Relaxed structures from a DFT study of these cases:
- a top Zr atom (originally bonded to already come out onto the surface, 6.4 Å from its site, and has 6 F) on fluorinated monoclinic ZrO2(-111), with 18.0 F per nm²
- a top Zr atom (originally bonded to already come out onto the surface, 6.4 Å from its site, and has 6 F) carrying 3 CH3 (the surface has 3 F fewer) on fluorinated monoclinic ZrO2(-111), with 18.0 F per nm²
- a top Zr atom (originally bonded to already come out onto the surface, 6.4 Å from its site, and has 6 F) carrying 4 CH3 (the surface has 4 F fewer) on fluorinated monoclinic ZrO2(-111), with 18.0 F per nm²

They can include metastable forms and reference structures, such as a clean host or a free molecule. Learned potentials proposed many of the starting structures, and made any amorphous part.

A slab (C4F44H12O48Zr36), relaxed in r2SCAN+rVV10 with the first 48 atoms held:
144
Lattice="11.9703 0 0 -4.9808 11.1149 0 0 0 30" pbc="T T F"
F 9.416 1.998 6.005
F 3.769 5.708 6.004
F -1.879 9.416 6
F 6.556 1.361 6.582
F 0.907 5.067 6.582
F 7.224 8.771 6.582
F 2.499 2.951 6.812
F 8.819 6.657 6.812
F 3.168 10.36 6.813
F -0.054 2.424 6.918
F 6.268 6.127 6.92
F 0.618 9.832 6.919
F 1.662 0.015 7.116
F 7.983 3.722 7.116
F 2.332 7.427 7.116
F 10.669 0.321 7.457
F 5.018 4.027 7.457
F -0.633 7.733 7.457
Zr 9.733 2.516 7.792
Zr 4.082 6.221 7.793
Zr -1.568 9.925 7.79
O 4.276 0.652 7.855
O -1.375 4.358 7.854
O 4.945 8.062 7.856
Zr 6.382 0.217 8.083
Zr 0.73 3.923 8.081
Zr 7.05 7.628 8.082
Zr 3.832 2.529 8.253
Zr -1.818 6.235 8.253
Zr 4.502 9.94 8.254
F 8.421 0.907 8.529
F 2.77 4.612 8.528
F -2.88 8.319 8.529
Zr 0.496 0.382 8.725
Zr 6.815 4.087 8.724
Zr 1.165 7.793 8.724
F 1.828 2.098 8.913
F 8.149 5.802 8.914
F 2.499 9.507 8.915
O 5.924 2.207 8.965
O 0.273 5.912 8.964
O 6.593 9.617 8.966
O -0.662 2.122 9.224
O 5.658 5.827 9.225
O 0.008 9.533 9.225
O 8.57 3.279 9.473
O 2.92 6.984 9.473
O -2.73 10.69 9.473
O 3.841 2.961 10.2
O -1.811 6.648 10.219
O 4.537 10.41 10.19
O 6.664 0.234 10.531
O 1.013 3.948 10.553
O 7.345 7.634 10.579
O 0.229 0.304 10.834
O 6.552 4.016 10.817
O 0.9 7.701 10.841
Zr 5.543 2.029 11.149
Zr -0.126 5.741 11.169
O 4.911 7.87 11.241
Zr 6.235 9.44 11.16
O 4.241 0.46 11.3
Zr -0.246 2.361 11.295
O -1.404 4.147 11.32
Zr 6.036 6.075 11.342
Zr 0.389 9.785 11.336
Zr 8.617 3.54 11.481
Zr 2.974 7.262 11.488
O 9.769 1.745 11.626
O 4.073 5.451 11.6
O -1.57 9.147 11.585
Zr -2.693 10.975 11.574
Zr 8.463 0.16 11.757
Zr 2.825 3.812 11.815
Zr -2.831 7.578 11.829
O 2.473 9.317 12.027
O 1.756 1.905 12.11
O 8.08 5.566 12.107
O 7.359 1.999 12.302
O 1.676 5.682 12.391
O -3.968 9.407 12.373
O 4.521 2.918 12.676
O -1.132 6.575 12.748
O 5.126 10.254 12.682
F -0.193 2.785 13.365
O 6.051 6.513 13.432
O 0.465 10.112 13.384
O 3.259 7.433 13.634
O 2.65 0.026 13.727
F 8.889 3.728 13.674
O -3.235 7.428 13.929
O 8.088 0.035 13.952
O 2.46 3.739 13.978
Zr 2.156 9.269 14.118
Zr 7.733 5.533 14.177
O 0.138 0.183 14.266
Zr 1.413 1.762 14.339
F 0.795 7.592 14.257
O 6.558 3.876 14.427
Zr 2.117 5.75 14.46
Zr 7.554 2.045 14.608
O 5.668 1.412 14.711
F 6.298 8.874 14.654
Zr -3.549 9.535 14.666
Zr 5.218 10.881 14.704
F 9.74 1.717 14.788
Zr 4.593 3.329 14.8
F 0.197 5.307 14.919
Zr -1.257 7.025 14.85
O -1.519 9.017 14.95
O 4.11 5.344 14.99
Zr 4.882 7.177 15.076
Zr -0.638 10.917 15.145
F 3.956 9.186 15.298
F 3.272 1.775 15.396
F 9.373 5.519 15.47
F 1.195 9.843 15.786
F 0.735 2.603 15.912
F 6.683 6.168 15.86
F 2.659 7.055 15.984
F 8.093 8.245 16.332
F 7.804 2.136 16.482
F 5.531 10.734 16.588
C -3.239 10.82 16.55
F 4.889 3.377 16.691
F -0.634 7.055 16.655
H 1.849 0.755 16.818
H -4.286 10.586 16.799
F 4.469 0.06 17.016
F 5.286 7.741 16.958
H -2.627 10.258 17.255
H 6.827 4.463 18.136
H 8.568 4.796 18.057
Zr 7.225 7.254 18.097
C 7.619 5.131 18.492
H -2.09 8.043 18.541
C -3.016 8.165 19.114
H -3.146 9.228 19.339
H 7.698 5.009 19.579
H 5.538 8.899 19.605
H 4.96 7.228 19.662
C 5.858 7.857 19.712
H -2.891 7.643 20.07
H 6.315 7.733 20.698

A slab (C4F44H12O48Zr36), relaxed in r2SCAN+rVV10 with the first 48 atoms held:
144
Lattice="11.9703 0 0 -4.9808 11.1149 0 0 0 30" pbc="T T F"
F 9.416 1.998 6.005
F 3.769 5.708 6.004
F -1.879 9.416 6
F 6.556 1.361 6.582
F 0.907 5.067 6.582
F 7.224 8.771 6.582
F 2.499 2.951 6.812
F 8.819 6.657 6.812
F 3.168 10.36 6.813
F -0.054 2.424 6.918
F 6.268 6.127 6.92
F 0.618 9.832 6.919
F 1.662 0.015 7.116
F 7.983 3.722 7.116
F 2.332 7.427 7.116
F 10.669 0.321 7.457
F 5.018 4.027 7.457
F -0.633 7.733 7.457
Zr 9.733 2.516 7.792
Zr 4.082 6.221 7.793
Zr -1.568 9.925 7.79
O 4.276 0.652 7.855
O -1.375 4.358 7.854
O 4.945 8.062 7.856
Zr 6.382 0.217 8.083
Zr 0.73 3.923 8.081
Zr 7.05 7.628 8.082
Zr 3.832 2.529 8.253
Zr -1.818 6.235 8.253
Zr 4.502 9.94 8.254
F 8.421 0.907 8.529
F 2.77 4.612 8.528
F -2.88 8.319 8.529
Zr 0.496 0.382 8.725
Zr 6.815 4.087 8.724
Zr 1.165 7.793 8.724
F 1.828 2.098 8.913
F 8.149 5.802 8.914
F 2.499 9.507 8.915
O 5.924 2.207 8.965
O 0.273 5.912 8.964
O 6.593 9.617 8.966
O -0.662 2.122 9.224
O 5.658 5.827 9.225
O 0.008 9.533 9.225
O 8.57 3.279 9.473
O 2.92 6.984 9.473
O -2.73 10.69 9.473
O 3.839 2.949 10.205
O -1.82 6.641 10.201
O 4.526 10.388 10.199
O 6.651 0.243 10.513
O 0.965 3.888 10.5
O 7.357 7.633 10.555
O 0.221 0.29 10.826
O 6.564 3.998 10.811
O 0.872 7.719 10.831
Zr 5.557 2.021 11.097
Zr -0.079 5.713 11.138
Zr 6.212 9.415 11.131
O 4.943 7.846 11.242
Zr -0.241 2.331 11.323
Zr 6.022 6.045 11.341
Zr 0.389 9.769 11.341
O 4.241 0.48 11.361
O -1.386 4.132 11.425
Zr 8.631 3.522 11.485
Zr 2.956 7.213 11.533
Zr -2.702 11.023 11.548
O 9.737 1.727 11.597
O 4.096 5.413 11.559
O -1.591 9.178 11.616
Zr 8.432 0.15 11.767
Zr 2.743 3.859 11.827
Zr -2.852 7.581 11.758
O 2.455 9.322 12.012
O 1.78 1.898 12.065
O 8.094 5.543 12.135
O 1.702 5.655 12.155
O 7.328 1.994 12.335
O -3.975 9.424 12.373
O 4.579 2.996 12.658
O -1.19 6.646 12.663
O 5.156 10.293 12.683
F -0.276 2.498 13.437
O 5.971 6.266 13.44
O 0.494 10.125 13.383
O 3.476 7.578 13.558
F 8.867 3.635 13.738
O 2.644 0.023 13.931
O 8.11 0.017 13.942
O -3.268 7.432 13.902
O 2.474 3.683 13.996
F 0.798 7.647 14.028
Zr 2.211 9.157 14.121
F 0.136 5.211 14.206
Zr 7.716 5.514 14.209
O 0.171 0.044 14.385
F 6.223 8.727 14.537
Zr -3.533 9.43 14.529
Zr 1.349 1.769 14.623
Zr 4.606 3.293 14.577
Zr -1.122 6.956 14.638
Zr 7.624 1.99 14.661
O 6.594 3.832 14.67
Zr 5.239 10.726 14.67
O 5.68 1.428 14.754
F 9.777 1.559 15.03
O -1.525 8.919 15.014
Zr 4.764 7.019 15.074
Zr -0.55 10.877 15.062
O 4.064 5.148 15.31
F -2.469 5.561 15.406
F 3.902 9.232 15.399
F 3.397 1.884 15.524
Zr 1.818 5.174 15.489
F 0.697 3.386 15.763
F 6.767 6.335 15.796
F 2.604 7.113 15.819
F 1.215 9.834 15.79
F 0.129 6.435 16.228
F -4.024 8.984 16.415
F 7.725 1.923 16.558
C 1.237 1.024 16.723
F 5.712 10.38 16.652
F 5.076 7.698 16.93
F -0.913 10.849 16.933
H 1.576 0.02 16.98
H 0.179 1.102 16.994
F 2.199 4.705 17.272
H 1.796 1.716 17.355
H 6.998 6.255 18.313
Zr 6.435 9.067 18.289
C 7.288 7.124 18.905
H 8.382 7.181 18.931
H 3.747 8.856 19.096
H -3.13 10.271 19.222
C 4.62 9.377 19.502
C -4.184 10.308 19.516
H 0.502 0.247 19.569
H 4.375 10.443 19.572
H 6.952 6.957 19.939
H 4.781 9.014 20.524
H -4.252 9.899 20.534
